Relaxed structures from a DFT study of Cu on Zn's site next to Li on Zn's site in ZnO (P63mc)

They can include metastable forms and reference structures, such as a clean host or a free molecule. Learned potentials proposed many of the starting structures, and made any amorphous part.

A periodic cell (CuLiO150Zn148, net moment 2 μB), relaxed in HSE06:
300
Lattice="16.2469 0 0 -8.1234 14.0702 0 0 0 15.663" pbc="T T T"
Zn 0.008 1.89 0.035
Zn 3.241 1.89 0.035
Zn 6.488 1.876 0.001
Zn 13.008 1.876 0.001
Zn -1.617 4.69 -0.001
Zn 4.865 4.69 -0.001
Zn -3.249 7.507 -0.001
Zn 6.498 7.507 -0.001
Zn 9.748 7.49 0.003
Zn -4.891 10.301 0.022
Zn -1.628 10.32 0.006
Zn 1.624 10.32 0
Zn 4.876 10.32 0.006
Zn 8.139 10.301 0.022
Cu -6.499 13.189 0.018
Zn -3.252 13.162 0.016
Zn 6.5 13.162 0.016
O -6.499 13.015 1.859
O 0.001 1.874 1.97
O 3.247 1.874 1.97
O 6.493 1.865 1.982
O 9.748 1.868 1.982
O 13.002 1.865 1.982
O -1.62 4.69 1.98
O 1.624 4.697 1.977
O 4.868 4.69 1.98
O 8.12 4.683 1.982
O 11.375 4.683 1.982
O -3.248 7.5 1.982
O 0 7.509 1.982
O 3.249 7.509 1.982
O 6.496 7.5 1.982
O 9.748 7.495 1.986
O -4.871 10.298 1.991
O -1.626 10.319 1.987
O 1.624 10.32 1.984
O 4.875 10.319 1.987
O 8.119 10.298 1.991
O -3.258 13.124 1.982
O -0.004 13.127 1.979
O 3.252 13.127 1.979
O 6.506 13.124 1.982
Zn 8.116 0.937 2.607
Zn 11.379 0.937 2.607
Li 1.624 1.019 2.619
Zn 4.829 0.953 2.606
Zn 14.667 0.953 2.606
Zn 0.013 3.714 2.596
Zn 3.235 3.714 2.596
Zn 6.487 3.743 2.602
Zn 9.748 3.746 2.605
Zn 13.009 3.743 2.602
Zn -1.619 6.557 2.607
Zn 1.624 6.561 2.607
Zn 4.867 6.557 2.607
Zn 8.119 6.557 2.61
Zn 11.377 6.557 2.609
Zn -3.241 9.369 2.619
Zn 0.001 9.38 2.612
Zn 3.247 9.38 2.612
Zn 6.489 9.369 2.619
Zn 9.748 9.365 2.622
Zn -4.869 12.178 2.611
Zn -1.628 12.196 2.614
Zn 1.624 12.197 2.608
Zn 4.876 12.196 2.614
Zn 8.117 12.178 2.611
O 1.624 0.923 4.577
O 4.877 0.933 4.594
O 8.123 0.936 4.594
O 11.372 0.936 4.594
O 14.618 0.933 4.594
O -0.002 3.753 4.589
O 3.25 3.753 4.589
O 6.499 3.75 4.59
O 9.748 3.75 4.592
O 12.996 3.75 4.59
O -1.627 6.568 4.594
O 1.624 6.571 4.593
O 4.875 6.568 4.594
O 8.123 6.565 4.596
O 11.372 6.565 4.596
O -3.251 9.379 4.602
O -0.001 9.383 4.597
O 3.25 9.383 4.597
O 6.499 9.379 4.602
O 9.748 9.375 4.603
O -4.88 12.187 4.582
O -1.628 12.192 4.597
O 1.624 12.195 4.595
O 4.876 12.192 4.597
O 8.129 12.187 4.582
Zn 0.032 1.857 5.176
Zn 3.216 1.857 5.176
Zn 6.492 1.874 5.212
Zn 9.748 1.874 5.215
Zn 13.003 1.874 5.212
Zn -1.62 4.684 5.208
Zn 1.624 4.685 5.203
Zn 4.869 4.684 5.208
Zn 8.121 4.685 5.215
Zn 11.374 4.685 5.215
Zn -3.249 7.5 5.222
Zn -0.001 7.503 5.217
Zn 3.249 7.503 5.217
Zn 6.498 7.5 5.222
Zn 9.748 7.498 5.225
Zn -4.877 10.318 5.224
Zn -1.626 10.318 5.225
Zn 1.624 10.32 5.22
Zn 4.874 10.318 5.225
Zn 8.125 10.318 5.224
Zn -3.257 13.135 5.213
Zn -0.003 13.133 5.22
Zn 3.251 13.133 5.22
Zn 6.505 13.135 5.213
Zn -6.499 13.166 5.202
O -0.004 1.878 7.189
O 3.253 1.878 7.189
O 6.5 1.876 7.202
O 9.748 1.875 7.204
O 12.995 1.876 7.202
O -1.629 4.694 7.199
O 1.624 4.695 7.195
O 4.877 4.694 7.199
O 8.124 4.691 7.203
O 11.371 4.691 7.203
O -3.252 7.506 7.209
O -0.002 7.508 7.204
O 3.25 7.508 7.204
O 6.5 7.506 7.209
O 9.748 7.505 7.212
O -4.876 10.317 7.211
O -1.627 10.32 7.212
O 1.624 10.32 7.208
O 4.875 10.32 7.212
O 8.124 10.317 7.211
O -6.499 13.125 7.204
O -3.252 13.129 7.202
O -0.001 13.131 7.208
O 3.25 13.131 7.208
O 6.5 13.129 7.202
Zn 1.624 0.943 7.796
Zn 4.869 0.941 7.813
Zn 8.122 0.939 7.826
Zn 11.373 0.939 7.826
Zn 14.626 0.941 7.813
Zn 0 3.75 7.805
Zn 3.249 3.75 7.805
Zn 6.497 3.752 7.821
Zn 9.748 3.751 7.826
Zn 12.998 3.752 7.821
Zn -1.624 6.566 7.825
Zn 1.624 6.566 7.821
Zn 4.873 6.566 7.825
Zn 8.122 6.564 7.83
Zn 11.373 6.564 7.83
Zn -3.251 9.38 7.834
Zn 0 9.381 7.829
Zn 3.249 9.381 7.829
Zn 6.499 9.38 7.834
Zn 9.748 9.38 7.836
Zn -4.876 12.196 7.827
Zn -1.628 12.197 7.831
Zn 1.624 12.196 7.831
Zn 4.876 12.197 7.831
Zn 8.125 12.196 7.827
O 1.624 0.945 9.796
O 4.875 0.936 9.807
O 8.124 0.939 9.815
O 11.372 0.939 9.815
O 14.62 0.936 9.808
O -0.002 3.76 9.798
O 3.25 3.76 9.798
O 6.499 3.754 9.811
O 9.748 3.753 9.814
O 12.997 3.754 9.811
O -1.627 6.571 9.814
O 1.624 6.573 9.81
O 4.875 6.571 9.814
O 8.123 6.567 9.818
O 11.372 6.567 9.818
O -3.254 9.384 9.824
O -0.002 9.385 9.818
O 3.25 9.385 9.818
O 6.502 9.384 9.824
O 9.748 9.384 9.828
O -4.873 12.195 9.82
O -1.628 12.198 9.822
O 1.624 12.197 9.82
O 4.877 12.198 9.822
O 8.122 12.195 9.82
Zn -0.002 1.885 10.411
Zn 3.25 1.885 10.411
Zn 6.497 1.878 10.431
Zn 9.748 1.877 10.438
Zn 12.998 1.878 10.431
Zn -1.624 4.693 10.43
Zn 1.624 4.693 10.423
Zn 4.873 4.693 10.43
Zn 8.122 4.689 10.437
Zn 11.373 4.689 10.437
Zn -3.25 7.505 10.44
Zn 0 7.506 10.436
Zn 3.249 7.506 10.436
Zn 6.498 7.505 10.44
Zn 9.748 7.502 10.439
Zn -4.875 10.322 10.447
Zn -1.625 10.321 10.44
Zn 1.624 10.32 10.44
Zn 4.873 10.321 10.44
Zn 8.123 10.322 10.447
Zn -6.499 13.145 10.413
Zn -3.252 13.138 10.441
Zn -0.001 13.135 10.44
Zn 3.249 13.135 10.44
Zn 6.5 13.138 10.441
O -0.004 1.888 12.4
O 3.252 1.888 12.4
O 6.496 1.877 12.42
O 9.748 1.875 12.426
O 12.999 1.877 12.42
O -1.627 4.696 12.417
O 1.624 4.697 12.41
O 4.876 4.696 12.417
O 8.123 4.69 12.425
O 11.372 4.69 12.425
O -3.253 7.512 12.429
O -0.002 7.509 12.424
O 3.25 7.509 12.424
O 6.501 7.512 12.429
O 9.748 7.506 12.428
O -4.879 10.336 12.446
O -1.628 10.323 12.43
O 1.624 10.322 12.428
O 4.876 10.323 12.43
O 8.127 10.336 12.446
O -6.499 13.15 12.411
O -3.266 13.132 12.441
O -0.005 13.133 12.43
O 3.254 13.133 12.43
O 6.514 13.132 12.441
Zn 8.12 0.942 13.049
Zn 11.375 0.942 13.049
Zn 1.624 0.969 13.007
Zn 4.868 0.952 13.043
Zn 14.628 0.952 13.043
Zn 0 3.761 13.04
Zn 3.248 3.761 13.039
Zn 6.495 3.754 13.047
Zn 13 3.754 13.047
Zn -1.625 6.568 13.047
Zn 1.624 6.569 13.045
Zn 4.873 6.568 13.047
Zn -0.001 9.383 13.049
Zn 3.249 9.383 13.049
Zn -4.895 12.211 13.034
Zn -1.629 12.198 13.049
Zn 1.624 12.198 13.049
Zn 4.878 12.198 13.049
Zn 8.143 12.211 13.034
Zn 9.748 3.752 13.05
Zn 8.122 6.564 13.05
Zn 11.373 6.564 13.05
Zn -3.25 9.384 13.051
Zn 6.498 9.384 13.051
Zn 9.748 9.375 13.052
O 1.624 0.922 14.992
O 4.857 0.939 15.025
O 8.116 0.936 15.035
O 11.379 0.936 15.035
O 14.638 0.939 15.025
O 9.748 3.749 15.036
O 0.005 3.753 15.02
O 3.243 3.753 15.02
O 6.492 3.75 15.032
O 13.003 3.75 15.032
O -1.627 6.572 15.034
O 1.624 6.574 15.03
O 4.875 6.572 15.034
O 8.12 6.565 15.036
O 11.375 6.565 15.036
O -3.266 9.4 15.04
O -0.006 9.389 15.037
O 3.254 9.389 15.037
O 6.514 9.399 15.04
O 9.748 9.375 15.039
O -1.659 12.2 15.039
O 1.624 12.198 15.037
O 4.907 12.2 15.039
O -4.976 12.23 15.079
O 8.224 12.23 15.079
Zn 9.748 1.871 15.661
Zn 1.624 4.694 15.661
Zn 8.118 4.684 15.661
Zn 11.377 4.684 15.661
Zn 0 7.507 15.661
Zn 3.248 7.507 15.661
Zn -0.008 13.132 15.659
Zn 3.256 13.132 15.659

A periodic cell (CuLiO150Zn148, charge -1, net moment 1 μB), relaxed in HSE06:
300
Lattice="16.2469 0 0 -8.1234 14.0702 0 0 0 15.663" pbc="T T T"
Zn 0.019 1.866 0.036
Zn 3.23 1.866 0.036
Zn 6.487 1.875 0.005
Zn 9.748 1.876 0.002
Zn 13.009 1.875 0.005
Zn -1.615 4.682 0.005
Zn 1.624 4.679 -0.001
Zn 4.864 4.682 0.005
Zn 8.12 4.69 0.002
Zn 11.376 4.689 0.002
Zn -3.248 7.505 0.003
Zn 0 7.5 0
Zn 3.248 7.5 0
Zn 6.497 7.504 0.003
Zn 9.748 7.51 0.003
Zn -4.877 10.333 0.006
Zn -1.628 10.322 0.001
Zn 1.624 10.318 0
Zn 4.876 10.322 0.001
Zn 8.125 10.332 0.007
Zn -3.249 13.144 0.004
Zn -0.001 13.135 0.002
Zn 3.249 13.135 0.002
Zn 6.497 13.144 0.004
Cu -6.499 13.164 0.059
O -6.5 13.083 1.922
O -0.009 1.878 1.976
O 3.257 1.878 1.976
O 6.502 1.872 1.987
O 9.748 1.874 1.988
O 12.994 1.872 1.987
O -1.622 4.692 1.987
O 1.624 4.697 1.981
O 4.87 4.692 1.987
O 8.122 4.688 1.988
O 11.374 4.688 1.988
O -3.247 7.501 1.988
O 0.001 7.506 1.986
O 3.248 7.506 1.986
O 6.495 7.501 1.988
O 9.748 7.502 1.988
O -4.867 10.308 1.989
O -1.621 10.317 1.987
O 1.624 10.318 1.987
O 4.869 10.317 1.987
O 8.116 10.308 1.99
O -3.239 13.129 1.986
O 0.003 13.13 1.987
O 3.245 13.13 1.987
O 6.487 13.129 1.987
Li 1.624 0.944 2.593
Zn 4.831 0.948 2.598
Zn 8.117 0.938 2.61
Zn 11.378 0.938 2.61
Zn 14.664 0.948 2.598
Zn 0.015 3.707 2.595
Zn 3.234 3.707 2.595
Zn 6.487 3.746 2.604
Zn 13.008 3.746 2.604
Zn 9.748 3.75 2.609
Zn -1.62 6.559 2.61
Zn 1.624 6.557 2.608
Zn 4.868 6.558 2.61
Zn 8.121 6.565 2.609
Zn 11.374 6.565 2.609
Zn -3.248 9.38 2.61
Zn 0 9.379 2.611
Zn 3.248 9.379 2.611
Zn 6.496 9.38 2.611
Zn 9.748 9.387 2.605
Zn -4.893 12.215 2.585
Zn -1.628 12.196 2.61
Zn 1.624 12.194 2.612
Zn 4.876 12.196 2.611
Zn 8.141 12.215 2.585
O 1.624 0.929 4.587
O 4.882 0.936 4.594
O 8.126 0.937 4.598
O 11.369 0.937 4.599
O 14.613 0.936 4.594
O -0.003 3.757 4.593
O 3.252 3.757 4.593
O 6.502 3.753 4.594
O 9.748 3.753 4.597
O 12.994 3.753 4.594
O -1.626 6.568 4.598
O 1.624 6.57 4.596
O 4.874 6.568 4.598
O 8.123 6.566 4.598
O 11.372 6.566 4.598
O -3.247 9.377 4.599
O 0 9.38 4.599
O 3.248 9.38 4.599
O 6.496 9.377 4.599
O 9.748 9.376 4.595
O -4.873 12.187 4.58
O -1.621 12.191 4.599
O 1.624 12.193 4.6
O 4.87 12.191 4.599
O 8.121 12.187 4.58
Zn 0.031 1.856 5.168
Zn 3.217 1.856 5.168
Zn 6.492 1.874 5.211
Zn 9.748 1.876 5.219
Zn 13.003 1.874 5.211
Zn -1.62 4.684 5.21
Zn 1.624 4.682 5.204
Zn 4.869 4.684 5.21
Zn 8.122 4.689 5.218
Zn 11.374 4.689 5.218
Zn -3.25 7.503 5.22
Zn 0 7.501 5.219
Zn 3.249 7.501 5.219
Zn 6.498 7.503 5.22
Zn 9.748 7.505 5.219
Zn -4.876 10.324 5.209
Zn -1.626 10.318 5.22
Zn 1.624 10.317 5.222
Zn 4.874 10.318 5.22
Zn 8.125 10.324 5.209
Zn -3.258 13.134 5.202
Zn -0.002 13.133 5.22
Zn 3.251 13.133 5.22
Zn 6.506 13.134 5.202
Zn -6.499 13.162 5.176
O -0.005 1.878 7.186
O 3.254 1.878 7.186
O 6.503 1.877 7.203
O 9.748 1.877 7.208
O 12.992 1.877 7.203
O -1.629 4.693 7.202
O 1.624 4.694 7.197
O 4.877 4.693 7.202
O 8.125 4.691 7.207
O 11.371 4.691 7.207
O -3.251 7.504 7.209
O -0.001 7.506 7.207
O 3.249 7.506 7.208
O 6.499 7.504 7.209
O 9.748 7.504 7.208
O -4.874 10.315 7.2
O -1.624 10.317 7.209
O 1.624 10.318 7.21
O 4.873 10.317 7.209
O 8.122 10.315 7.201
O -6.499 13.123 7.189
O -3.248 13.128 7.196
O 0.001 13.132 7.208
O 3.248 13.132 7.209
O 6.497 13.128 7.196
Zn 1.624 0.936 7.787
Zn 4.868 0.939 7.807
Zn 8.122 0.939 7.828
Zn 11.374 0.939 7.828
Zn 14.627 0.939 7.807
Zn 0 3.746 7.807
Zn 3.248 3.746 7.807
Zn 6.497 3.751 7.825
Zn 9.748 3.752 7.831
Zn 12.999 3.751 7.825
Zn -1.625 6.565 7.828
Zn 1.624 6.563 7.826
Zn 4.873 6.564 7.828
Zn 8.123 6.566 7.831
Zn 11.372 6.566 7.831
Zn -3.252 9.382 7.829
Zn -0.001 9.38 7.832
Zn 3.249 9.38 7.832
Zn 6.501 9.382 7.829
Zn 9.748 9.384 7.827
Zn -4.879 12.197 7.814
Zn -1.629 12.196 7.826
Zn 1.624 12.195 7.832
Zn 4.877 12.196 7.826
Zn 8.127 12.197 7.814
O 1.624 0.936 9.787
O 4.877 0.936 9.799
O 8.124 0.939 9.816
O 11.371 0.939 9.816
O 14.619 0.936 9.8
O -0.001 3.755 9.799
O 3.25 3.755 9.799
O 6.499 3.753 9.813
O 9.748 3.753 9.818
O 12.996 3.753 9.813
O -1.626 6.568 9.816
O 1.624 6.568 9.814
O 4.875 6.568 9.816
O 8.124 6.567 9.819
O 11.372 6.567 9.819
O -3.251 9.381 9.817
O -0.001 9.381 9.819
O 3.249 9.381 9.819
O 6.5 9.381 9.817
O 9.748 9.382 9.816
O -4.874 12.194 9.805
O -1.625 12.194 9.814
O 1.624 12.194 9.819
O 4.874 12.194 9.815
O 8.122 12.194 9.805
Zn 0.002 1.875 10.413
Zn 3.247 1.875 10.413
Zn 6.494 1.875 10.435
Zn 9.748 1.876 10.442
Zn 13.002 1.875 10.435
Zn -1.621 4.688 10.435
Zn 1.624 4.686 10.429
Zn 4.87 4.688 10.435
Zn 8.121 4.69 10.442
Zn 11.374 4.69 10.442
Zn -3.249 7.506 10.442
Zn 0 7.503 10.441
Zn 3.249 7.503 10.441
Zn 6.498 7.506 10.442
Zn 9.748 7.508 10.443
Zn -4.876 10.325 10.442
Zn -1.627 10.32 10.442
Zn 1.624 10.319 10.444
Zn 4.876 10.32 10.442
Zn 8.124 10.325 10.443
Zn -6.499 13.136 10.427
Zn -3.254 13.135 10.435
Zn -0.002 13.133 10.441
Zn 3.251 13.133 10.441
Zn 6.503 13.135 10.435
O -0.004 1.879 12.395
O 3.252 1.879 12.395
O 6.498 1.877 12.42
O 9.748 1.877 12.428
O 12.998 1.877 12.42
O -1.625 4.691 12.42
O 1.624 4.689 12.414
O 4.874 4.691 12.42
O 8.123 4.692 12.428
O 11.373 4.692 12.428
O -3.25 7.506 12.428
O 0 7.504 12.427
O 3.249 7.504 12.427
O 6.498 7.506 12.428
O 9.748 7.508 12.429
O -4.875 10.325 12.428
O -1.626 10.32 12.428
O 1.624 10.319 12.429
O 4.874 10.32 12.428
O 8.123 10.325 12.428
O -6.499 13.132 12.412
O -3.252 13.134 12.419
O -0.001 13.134 12.427
O 3.249 13.133 12.427
O 6.501 13.134 12.42
Zn 1.624 0.946 13.034
Zn 4.865 0.942 13.049
Zn 14.631 0.942 13.049
Zn 0.002 3.744 13.049
Zn 3.247 3.744 13.049
Zn 8.119 0.94 13.053
Zn 11.376 0.94 13.054
Zn 6.494 3.751 13.053
Zn 9.748 3.753 13.054
Zn 13.001 3.751 13.053
Zn -1.625 6.563 13.053
Zn 1.624 6.559 13.051
Zn 4.873 6.563 13.053
Zn 8.123 6.568 13.055
Zn 11.373 6.568 13.055
Zn -3.253 9.385 13.056
Zn -0.002 9.38 13.054
Zn 3.251 9.38 13.054
Zn 6.502 9.385 13.056
Zn 9.748 9.388 13.057
Zn -4.88 12.205 13.069
Zn -1.631 12.199 13.053
Zn 1.624 12.197 13.053
Zn 4.879 12.199 13.053
Zn 8.128 12.205 13.069
O 4.874 0.942 15.025
O 8.123 0.941 15.038
O 11.373 0.941 15.038
O 14.622 0.942 15.025
O 1.625 0.967 14.992
O -0.001 3.754 15.025
O 3.25 3.754 15.024
O 6.498 3.754 15.037
O 9.748 3.754 15.04
O 12.997 3.753 15.037
O -1.626 6.565 15.038
O 1.624 6.565 15.035
O 4.874 6.565 15.038
O 8.124 6.567 15.04
O 11.372 6.567 15.04
O -3.25 9.379 15.04
O -0.001 9.38 15.039
O 3.249 9.38 15.039
O 6.498 9.379 15.04
O 9.748 9.383 15.04
O -4.854 12.196 15.046
O -1.619 12.195 15.036
O 1.624 12.195 15.038
O 4.868 12.195 15.036
O 8.103 12.195 15.047

A periodic cell (CuLiO150Zn148, net moment 2 μB), relaxed in DD-r2SCAN (23.1% exact exchange):
300
Lattice="16.1289 0 0 -8.0644 13.968 0 0 0 15.5288" pbc="T T T"
Zn 0.007 1.88 0.032
Zn 3.218 1.88 0.032
Zn 6.438 1.86 -0.001
Zn 12.915 1.86 -0.001
Zn 9.677 7.435 0.001
Zn -4.855 10.228 0.02
Zn -1.616 10.245 0.004
Zn 4.84 10.245 0.004
Zn 8.08 10.228 0.02
Cu -6.452 13.101 0.01
Zn -3.232 13.063 0.011
Zn 6.456 13.063 0.011
O -6.452 12.93 1.838
O 6.444 1.849 1.964
O 12.909 1.849 1.964
O 0.002 1.858 1.954
O 3.222 1.858 1.954
O 9.677 1.853 1.965
O 8.06 4.648 1.965
O 11.293 4.648 1.965
O -1.606 4.654 1.963
O 1.612 4.664 1.96
O 4.831 4.654 1.963
O -3.224 7.446 1.966
O 6.449 7.446 1.966
O 9.677 7.44 1.969
O -0.001 7.454 1.965
O 3.225 7.454 1.965
O -4.837 10.226 1.975
O -1.615 10.243 1.971
O 1.612 10.244 1.967
O 4.84 10.243 1.971
O 8.061 10.226 1.975
O -3.234 13.028 1.964
O -0.004 13.031 1.962
O 3.229 13.031 1.962
O 6.459 13.028 1.964
Zn 4.794 0.943 2.582
Zn 8.057 0.929 2.583
Zn 11.296 0.929 2.583
Zn 14.559 0.943 2.582
Li 1.612 0.997 2.592
Zn 0.015 3.685 2.574
Zn 3.209 3.685 2.574
Zn 6.438 3.714 2.577
Zn 9.677 3.718 2.58
Zn 12.915 3.714 2.577
Zn -1.607 6.509 2.583
Zn 1.612 6.514 2.583
Zn 4.832 6.509 2.583
Zn 8.059 6.508 2.585
Zn 11.294 6.508 2.585
Zn -3.219 9.302 2.595
Zn 0 9.312 2.588
Zn 3.224 9.312 2.588
Zn 6.444 9.302 2.595
Zn 9.677 9.298 2.599
Zn -4.836 12.094 2.587
Zn -1.617 12.108 2.59
Zn 1.612 12.108 2.584
Zn 4.841 12.108 2.59
Zn 8.06 12.094 2.587
O 1.612 0.913 4.536
O 6.452 3.722 4.55
O 12.901 3.722 4.55
O -4.846 12.097 4.543
O 8.07 12.097 4.543
O 4.842 0.925 4.555
O 8.064 0.928 4.554
O 11.289 0.928 4.554
O 14.511 0.925 4.555
O -0.002 3.726 4.551
O 3.227 3.726 4.551
O 9.677 3.722 4.552
O -1.615 6.52 4.554
O 1.612 6.523 4.554
O 4.84 6.52 4.554
O 8.064 6.517 4.556
O 11.289 6.517 4.556
O -3.228 9.311 4.563
O -0.002 9.314 4.559
O 3.226 9.314 4.559
O 6.452 9.311 4.563
O 9.677 9.306 4.564
O -1.617 12.103 4.558
O 1.612 12.106 4.555
O 4.841 12.103 4.558
Zn 0.031 1.843 5.127
Zn 3.193 1.843 5.127
Zn 6.446 1.859 5.165
Zn 9.677 1.859 5.168
Zn 12.908 1.859 5.165
Zn -1.61 4.65 5.161
Zn 1.612 4.652 5.157
Zn 4.834 4.65 5.161
Zn 8.062 4.651 5.168
Zn 11.291 4.651 5.168
Zn -3.226 7.445 5.176
Zn -0.001 7.448 5.17
Zn 3.226 7.448 5.17
Zn 6.451 7.445 5.176
Zn 9.677 7.442 5.179
Zn -4.842 10.242 5.179
Zn -1.614 10.243 5.179
Zn 1.612 10.244 5.174
Zn 4.839 10.243 5.179
Zn 8.066 10.242 5.179
Zn -3.235 13.038 5.167
Zn -0.003 13.036 5.173
Zn 3.227 13.036 5.173
Zn 6.459 13.038 5.167
Zn -6.452 13.067 5.158
O -0.004 1.863 7.125
O 3.229 1.863 7.125
O 6.453 1.861 7.141
O 9.677 1.861 7.142
O 12.9 1.861 7.141
O -1.618 4.66 7.137
O 1.612 4.661 7.133
O 4.842 4.66 7.136
O 8.065 4.656 7.141
O 11.288 4.656 7.141
O -3.228 7.451 7.148
O -0.002 7.453 7.143
O 3.226 7.453 7.143
O 6.453 7.451 7.148
O 1.612 10.245 7.146
O -6.452 13.028 7.144
O -3.229 13.032 7.141
O -0.002 13.035 7.146
O 3.226 13.035 7.146
O 6.453 13.032 7.141
O 9.677 7.45 7.151
O -4.84 10.241 7.15
O -1.615 10.244 7.151
O 4.84 10.244 7.151
O 8.065 10.241 7.15
Zn 1.612 0.935 7.726
Zn 4.833 0.933 7.743
Zn 14.52 0.933 7.743
Zn -0.001 3.722 7.734
Zn 3.225 3.722 7.734
Zn 8.063 0.931 7.757
Zn 11.29 0.931 7.757
Zn 6.45 3.724 7.752
Zn 9.677 3.723 7.757
Zn 12.903 3.724 7.752
Zn -1.613 6.518 7.756
Zn 1.612 6.519 7.752
Zn 4.837 6.518 7.756
Zn 8.063 6.515 7.761
Zn 11.29 6.515 7.761
Zn -3.227 9.312 7.766
Zn 0 9.313 7.761
Zn 3.225 9.313 7.761
Zn 6.452 9.312 7.766
Zn 9.677 9.311 7.769
Zn -4.841 12.106 7.761
Zn -1.616 12.108 7.763
Zn 1.612 12.107 7.762
Zn 4.841 12.108 7.763
Zn 8.065 12.106 7.761
O 1.612 0.937 9.711
O 4.84 0.928 9.722
O 8.065 0.931 9.731
O 11.289 0.931 9.731
O 14.513 0.928 9.722
O -0.002 3.732 9.712
O 3.227 3.732 9.712
O 6.451 3.726 9.726
O 9.677 3.725 9.73
O 12.902 3.726 9.726
O -1.615 6.523 9.729
O 1.612 6.525 9.725
O 4.839 6.523 9.729
O 8.064 6.518 9.734
O 11.29 6.518 9.734
O -3.231 9.315 9.741
O -0.002 9.316 9.734
O 3.226 9.316 9.734
O 6.455 9.315 9.741
O 9.677 9.315 9.746
O -4.838 12.106 9.739
O -1.617 12.109 9.739
O 1.612 12.108 9.736
O 4.841 12.109 9.739
O 8.063 12.106 9.739
Zn -0.003 1.871 10.317
Zn 3.227 1.871 10.317
Zn 6.45 1.864 10.339
Zn 9.677 1.863 10.346
Zn 12.903 1.864 10.339
Zn -1.613 4.658 10.337
Zn 1.612 4.659 10.329
Zn 4.837 4.658 10.337
Zn 8.063 4.654 10.346
Zn 11.29 4.654 10.346
Zn -3.227 7.449 10.349
Zn 6.451 7.449 10.349
Zn 9.677 7.446 10.348
Zn 0 7.451 10.344
Zn 3.225 7.451 10.344
Zn -1.613 10.245 10.349
Zn 1.612 10.244 10.349
Zn 4.838 10.245 10.349
Zn -6.452 13.048 10.324
Zn -0.001 13.039 10.348
Zn 3.225 13.039 10.348
Zn -4.84 10.246 10.357
Zn 8.064 10.246 10.357
Zn -3.228 13.042 10.351
Zn 6.452 13.042 10.351
O -0.005 1.874 12.292
O 3.229 1.874 12.292
O 6.449 1.863 12.312
O 9.677 1.861 12.319
O 12.904 1.863 12.312
O -1.616 4.662 12.31
O 1.612 4.663 12.302
O 4.841 4.662 12.31
O 8.064 4.655 12.319
O 11.289 4.655 12.319
O -3.23 7.456 12.323
O -0.002 7.454 12.317
O 3.227 7.454 12.317
O 6.454 7.456 12.323
O 9.677 7.45 12.322
O -1.616 10.247 12.323
O 1.612 10.246 12.321
O 4.841 10.247 12.323
O -4.844 10.26 12.341
O 8.068 10.26 12.341
O -3.243 13.036 12.336
O -0.005 13.037 12.323
O 3.23 13.037 12.323
O 6.467 13.036 12.336
O -6.452 13.054 12.308
Zn 4.832 0.945 12.928
Zn 8.061 0.935 12.936
Zn 11.292 0.935 12.936
Zn 14.521 0.945 12.928
Zn 1.612 0.964 12.888
Zn 0 3.734 12.924
Zn 3.224 3.734 12.924
Zn 6.448 3.726 12.933
Zn 9.677 3.723 12.937
Zn 12.906 3.726 12.933
Zn -1.614 6.52 12.934
Zn 1.612 6.52 12.93
Zn 4.838 6.52 12.934
Zn 8.063 6.515 12.937
Zn 11.29 6.515 12.937
Zn -3.226 9.314 12.938
Zn -0.001 9.314 12.936
Zn 3.225 9.314 12.936
Zn 6.45 9.314 12.938
Zn 9.677 9.305 12.939
Zn -4.858 12.121 12.924
Zn -1.617 12.109 12.935
Zn 1.612 12.109 12.936
Zn 4.841 12.109 12.935
Zn 8.083 12.121 12.924
O 1.612 0.917 14.862
O 4.819 0.931 14.895
O 8.056 0.929 14.906
O 11.297 0.929 14.906
O 14.534 0.931 14.895
O 0.005 3.727 14.889
O 3.219 3.727 14.889
O 6.444 3.722 14.904
O 9.677 3.721 14.908
O 12.909 3.722 14.904
O -1.615 6.524 14.905
O 1.612 6.526 14.901
O 4.84 6.524 14.905
O 8.061 6.517 14.908
O 11.292 6.517 14.908
O -3.243 9.332 14.912
O -0.006 9.32 14.908
O 3.23 9.32 14.908
O 6.467 9.332 14.912
O 9.677 9.306 14.911
O -1.648 12.111 14.91
O 1.612 12.109 14.908
O 4.872 12.111 14.91
O -4.946 12.143 14.953
O 8.171 12.143 14.953
Zn 9.677 1.855 15.524
Zn 8.059 4.649 15.524
Zn 11.295 4.649 15.524
Zn -1.605 4.656 15.526
Zn 1.612 4.661 15.525
Zn 4.829 4.656 15.526
Zn -3.226 7.454 15.526
Zn 0 7.452 15.525
Zn 3.225 7.452 15.525
Zn 6.451 7.454 15.526
Zn 1.612 10.244 15.527
Zn -0.01 13.035 15.522
Zn 3.234 13.035 15.522
